Relaxed point defects in Ga7Se10 (R32)

Each is one defect in a periodic cell, named by the atoms that it adds and removes. Nearby atoms may have rearranged, and its site needn't be the most stable one. Unless it was free, the lattice is the bulk crystal's, which may come from another functional.

One Ga vacancy (Ga27Se40, charge +1), loosely relaxed in r2SCAN+rVV10:
67
Lattice="-6.6486 -11.5157 0 -13.2971 0 0 0 -7.6771 -11.129" pbc="T T T"
Se -13.289 -15.369 -11.09
Se -9.385 -14.362 -10.975
Se -13.261 -18.757 -10.827
Se -11.081 -17.919 -10.297
Se -16.652 -16.514 -10.184
Ga -15.278 -14.46 -10.12
Ga -11.578 -14.049 -10.091
Se -12.655 -11.833 -10.104
Ga -13.218 -7.656 -9.915
Ga -5.532 -15.424 -9.775
Ga -3.732 -8.761 -9.796
Ga -10.612 -10.553 -9.703
Se -7.209 -17.008 -8.968
Se -14.86 -9.219 -8.921
Se -11.079 -8.313 -8.881
Se -5.53 -9.472 -8.412
Se -5.522 -13.563 -8.349
Se -8.997 -11.457 -8.255
Se -14.97 -13.793 -7.756
Se -7.249 -5.981 -7.82
Se -11.19 -14.724 -7.735
Ga -17.146 -14.463 -6.97
Ga -5.611 -7.497 -7.03
Ga -10.618 -12.53 -6.939
Ga -13.382 -15.395 -6.785
Ga -11.56 -9.02 -6.581
Ga -15.386 -8.521 -6.608
Se -3.394 -6.472 -6.624
Ga -13.09 -5.443 -6.615
Se -10.647 -5.387 -6.554
Se -12.681 -11.192 -6.548
Se -16.26 -10.58 -5.842
Se -6.691 -11.519 -5.552
Se -13.349 -7.676 -5.584
Se -1.167 -3.862 -5.532
Se -9.622 -8.61 -5.282
Se -17.27 -13.849 -4.587
Ga -6.406 -13.756 -4.561
Ga -4.905 -10.15 -4.564
Se -6.049 -8.006 -4.644
Se -10.025 -12.709 -4.546
Ga -8.704 -10.653 -4.508
Ga -6.721 -3.836 -4.312
Ga -12.199 -11.617 -4.2
Ga -4.002 -6.679 -4.243
Ga -10.526 -4.773 -4.168
Se -4.529 -4.474 -3.389
Se -8.337 -5.403 -3.318
Se -13.84 -13.116 -3.248
Se -15.668 -7.658 -2.866
Se -12.129 -9.772 -2.713
Se -12.16 -5.677 -2.724
Se -17.733 -10.832 -2.254
Se -8.216 -9.951 -2.168
Se -0.484 -2.189 -2.213
Ga -10.355 -10.74 -1.472
Ga -17.257 -8.594 -1.415
Ga -12.168 -3.774 -1.344
Ga -6.556 -11.538 -1.235
Se -3.712 -1.67 -1.07
Se -6.014 -7.29 -1.019
Ga -4.824 -5.154 -1.03
Ga -8.713 -4.729 -0.992
Ga -6.139 -1.665 -1.042
Se -9.986 -2.645 -0.939
Se -16.027 -4.772 -0.024
Se -6.635 -3.807 0

One interstitial Ga atom (Ga29Se40, charge -3), loosely relaxed in r2SCAN+rVV10:
69
Lattice="-6.6486 -11.5157 0 -13.2971 0 0 0 -7.6771 -11.129" pbc="T T T"
Se -13.355 -15.378 -10.969
Se -15.672 -12.314 -10.858
Se -10.7 -17.728 -10.302
Ga -13.13 -17.652 -10.082
Ga -11.585 -14.016 -10.01
Se -12.636 -11.792 -10.026
Se -16.745 -16.441 -9.914
Ga -13.453 -7.669 -9.895
Ga -15.303 -14.42 -9.831
Ga -10.595 -10.479 -9.764
Ga -3.851 -8.628 -9.775
Ga -5.623 -15.316 -9.637
Se -11.216 -8.249 -8.997
Se -7.254 -16.962 -8.891
Se -14.999 -9.203 -8.831
Se -5.247 -13.34 -8.435
Se -8.975 -11.443 -8.366
Se -5.575 -9.503 -8.426
Se -7.267 -6.099 -7.763
Se -11.143 -14.654 -7.707
Se -14.862 -13.939 -7.443
Se -3.507 -6.337 -7.298
Ga -10.616 -12.412 -6.996
Ga -5.507 -7.593 -7.016
Ga -17.165 -14.404 -6.837
Se -12.656 -11.084 -6.629
Ga -11.526 -8.885 -6.619
Ga -13.15 -5.419 -6.578
Ga -13.157 -15.599 -6.489
Se -10.731 -5.316 -6.497
Ga -2.302 -8.288 -6.373
Se -7.634 -14.938 -6.082
Se -9.394 -8.501 -5.653
Se -16.111 -10.505 -5.556
Se -13.367 -7.618 -5.567
Se -6.647 -11.355 -5.49
Se -9.993 -12.574 -4.638
Ga -8.745 -10.492 -4.586
Se -5.735 -7.81 -4.566
Se -17.363 -13.809 -4.473
Ga -6.469 -13.604 -4.531
Ga -3.248 -6.877 -4.525
Ga -4.844 -10.061 -4.444
Ga -12.261 -11.631 -4.264
Ga -10.765 -4.788 -4.084
Ga -5.98 -4.321 -4.006
Se -3.295 -4.477 -3.926
Se -13.651 -13.432 -3.509
Se -8.606 -5.392 -3.411
Se -12.277 -9.717 -2.926
Se -12.609 -5.527 -2.792
Se -8.468 -9.924 -2.237
Se -15.706 -7.719 -2.227
Se -0.697 -2.114 -2.222
Se -17.895 -10.887 -2.111
Ga -3.346 -5.488 -1.702
Ga -5.715 -5.371 -1.738
Ga -10.679 -10.678 -1.501
Ga -12.404 -3.718 -1.303
Ga -6.826 -11.441 -1.22
Ga -17.508 -8.706 -1.133
Ga -8.927 -4.728 -1.134
Ga -6.51 -1.713 -1.114
Se -10.192 -2.637 -1.047
Se -4.063 -1.609 -1.041
Se -6.376 -7.642 -0.822
Se -14.497 -11.527 -0.119
Se -6.876 -3.912 -0.082
Se -9.593 -6.718 -0.043

One interstitial Se atom (Ga28Se41, charge -5, atomic moments summing to 0.6 μB), loosely relaxed in r2SCAN+rVV10:
69
Lattice="-6.6486 -11.5157 0 -13.2971 0 0 0 -7.6771 -11.129" pbc="T T T"
Se -9.369 -14.471 -11.125
Se -13.36 -15.366 -10.97
Se -12.601 -11.917 -10.185
Ga -12.872 -17.575 -10.098
Ga -11.491 -14.133 -10.113
Se -16.721 -16.368 -9.987
Ga -15.535 -14.123 -9.857
Ga -13.44 -7.89 -9.933
Ga -10.6 -10.538 -9.794
Ga -3.93 -8.577 -9.75
Ga -5.589 -14.972 -9.591
Se -10.544 -17.73 -9.506
Se -7.212 -17.196 -9.245
Se -15.089 -9.469 -8.95
Se -11.207 -8.37 -9
Se -4.227 -12.88 -8.803
Se -8.952 -11.51 -8.448
Se -5.564 -9.543 -8.31
Se -10.988 -14.78 -7.758
Se -6.967 -14.337 -7.719
Se -7.221 -6.094 -7.737
Se -14.696 -13.856 -7.471
Ga -10.522 -12.522 -7.027
Ga -17.096 -14.314 -6.932
Ga -5.587 -7.665 -6.903
Ga -13.378 -5.137 -6.896
Ga -13.15 -15.503 -6.766
Se -12.599 -11.248 -6.802
Ga -11.559 -9.023 -6.567
Ga -15.369 -8.687 -6.629
Se -10.788 -5.272 -6.635
Se -3.406 -6.621 -6.459
Se -13.361 -7.598 -5.836
Se -9.368 -8.645 -5.724
Se -6.73 -11.517 -5.453
Se -16.11 -10.651 -5.505
Se -1.217 -4.33 -4.896
Ga -6.602 -13.862 -4.69
Se -10.036 -12.675 -4.634
Se -17.425 -13.85 -4.537
Se -6.019 -8.087 -4.49
Ga -12.277 -11.654 -4.382
Ga -8.785 -10.549 -4.416
Ga -4.881 -10.253 -4.422
Ga -6.619 -3.965 -4.371
Ga -10.585 -4.78 -4.281
Ga -3.904 -6.816 -4.091
Se -13.853 -13.255 -3.474
Se -12.334 -9.617 -3.402
Se -8.359 -5.424 -3.431
Se -4.47 -4.517 -3.411
Se -15.667 -7.886 -2.693
Se -12.003 -5.788 -2.697
Se -0.565 -2.245 -2.247
Se -17.887 -10.856 -2.057
Se -8.39 -9.961 -2.13
Ga -12.203 -3.814 -1.439
Ga -11.008 -10.021 -1.268
Ga -6.814 -11.582 -1.222
Ga -17.313 -8.63 -1.186
Ga -4.747 -5.043 -1.057
Ga -8.704 -4.801 -1.075
Ga -6.417 -1.538 -1.122
Se -5.973 -7.163 -0.958
Se -10.001 -2.715 -1.05
Se -4.057 -1.308 -1.025
Se -15.761 -4.843 -0.55
Se -14.39 -11.406 -0.071
Se -6.662 -3.783 -0.12

Se in place of one Ga atom (Ga27Se41, charge -5), relaxed in r2SCAN+rVV10:
68
Lattice="-6.6486 -11.5157 0 -13.2971 0 0 0 -7.6771 -11.129" pbc="T T T"
Se -6.66 -11.439 -11.12
Se -7.806 -7.638 -11.061
Se -13.179 -15.387 -11.05
Se -16.153 -12.644 -10.978
Se -9.317 -14.431 -10.945
Se -10.629 -17.696 -10.085
Se -12.62 -11.916 -10.121
Ga -13.085 -17.549 -9.995
Ga -11.463 -14.086 -9.969
Ga -13.44 -7.781 -9.958
Ga -5.454 -15.446 -9.902
Se -16.673 -16.573 -9.758
Ga -10.59 -10.589 -9.778
Ga -3.895 -8.592 -9.665
Se -11.205 -8.369 -9.082
Se -7.158 -17.069 -8.983
Se -15.029 -9.306 -8.839
Se -5.597 -13.721 -8.255
Se -8.972 -11.501 -8.339
Se -5.566 -9.555 -8.331
Se -7.185 -6.014 -7.664
Se -11.114 -14.709 -7.617
Se -14.881 -13.743 -7.642
Ga -17.016 -14.563 -7.106
Ga -10.549 -12.468 -6.884
Ga -5.663 -7.748 -6.802
Ga -13.363 -15.279 -6.666
Ga -11.59 -8.991 -6.742
Se -3.573 -6.563 -6.659
Ga -13.02 -5.508 -6.663
Se -12.634 -11.206 -6.567
Ga -15.508 -8.498 -6.517
Se -10.578 -5.451 -6.515
Se -9.513 -8.567 -5.751
Se -13.334 -7.728 -5.663
Se -6.535 -11.734 -5.526
Se -1.128 -4.016 -5.486
Se -16.067 -10.456 -5.337
Se -17.245 -13.935 -4.6
Se -9.885 -12.503 -4.555
Ga -8.386 -10.331 -4.633
Se -6.424 -8.413 -4.586
Ga -6.366 -13.903 -4.518
Ga -4.905 -10.299 -4.281
Ga -12.097 -11.535 -4.181
Ga -10.352 -4.795 -4.176
Ga -6.568 -3.743 -4.235
Ga -4.074 -6.785 -3.847
Se -13.859 -13.023 -3.351
Se -15.003 -6.37 -3.269
Se -8.156 -5.403 -3.332
Se -4.455 -4.165 -3.256
Se -12.114 -9.663 -2.773
Se -11.846 -5.786 -2.678
Se -15.623 -8.383 -2.156
Se -0.583 -2.395 -2.199
Se -8.294 -10.013 -2.125
Se -17.868 -10.954 -2.024
Ga -12.137 -3.864 -1.379
Ga -6.684 -11.658 -1.262
Ga -10.493 -10.586 -1.348
Ga -4.88 -5.12 -1.06
Se -5.992 -7.228 -1.036
Ga -8.611 -4.832 -0.991
Se -9.966 -2.758 -1.007
Ga -6.448 -1.56 -1.012
Se -3.993 -1.501 -0.931
Ga -15.688 -7.287 -0.05

Se in place of one Ga atom (Ga27Se41, charge -4, atomic moments summing to 0.6 μB), loosely relaxed in r2SCAN+rVV10:
68
Lattice="-6.6486 -11.5157 0 -13.2971 0 0 0 -7.6771 -11.129" pbc="T T T"
Se -14.469 -19.166 -11.114
Se -13.237 -15.411 -11.088
Se -6.681 -11.467 -11.125
Se -2.904 -12.621 -11.013
Se -9.375 -14.439 -10.924
Se -10.634 -17.715 -10.11
Se -12.653 -11.9 -10.107
Ga -13.094 -17.578 -10.042
Ga -11.535 -14.081 -10.006
Ga -5.472 -15.448 -9.853
Ga -13.372 -7.754 -9.93
Se -16.692 -16.577 -9.781
Ga -10.597 -10.597 -9.749
Ga -3.878 -8.619 -9.698
Se -11.151 -8.372 -9.021
Se -7.159 -17.065 -8.946
Se -14.996 -9.309 -8.883
Se -8.983 -11.532 -8.313
Se -5.528 -9.536 -8.306
Se -5.577 -13.687 -8.244
Se -11.182 -14.736 -7.651
Se -14.886 -13.714 -7.663
Se -7.17 -6.037 -7.706
Ga -17.012 -14.518 -7.076
Ga -10.579 -12.52 -6.908
Ga -5.568 -7.672 -6.85
Ga -13.424 -15.295 -6.703
Ga -11.442 -9.01 -6.665
Se -3.426 -6.528 -6.708
Se -12.608 -11.19 -6.563
Ga -15.415 -8.55 -6.555
Ga -13.01 -5.509 -6.635
Se -10.572 -5.423 -6.493
Se -13.264 -7.749 -5.659
Se -9.333 -8.639 -5.623
Se -6.586 -11.566 -5.466
Se -1.09 -3.936 -5.51
Se -16.048 -10.488 -5.377
Se -17.261 -13.884 -4.579
Ga -6.371 -13.794 -4.507
Se -9.966 -12.662 -4.537
Ga -8.607 -10.584 -4.513
Se -6.074 -8.097 -4.518
Ga -4.848 -10.201 -4.263
Ga -6.667 -3.838 -4.278
Ga -12.165 -11.591 -4.184
Ga -10.413 -4.749 -4.163
Ga -3.839 -6.654 -4.12
Se -13.87 -13.109 -3.353
Se -14.935 -6.294 -3.25
Se -8.249 -5.433 -3.317
Se -4.557 -4.375 -3.311
Se -12.119 -9.7 -2.808
Se -11.858 -5.758 -2.638
Se -15.826 -8.262 -2.207
Se -0.587 -2.349 -2.188
Se -8.303 -10.043 -2.134
Se -17.814 -10.946 -2.038
Ga -10.515 -10.626 -1.358
Ga -12.153 -3.825 -1.36
Ga -6.62 -11.634 -1.237
Se -6.115 -7.273 -0.962
Ga -4.943 -5.22 -1.031
Ga -8.659 -4.843 -0.969
Se -9.978 -2.744 -0.974
Ga -6.456 -1.593 -1.009
Se -3.998 -1.547 -0.963
Ga -15.72 -7.263 -0.04
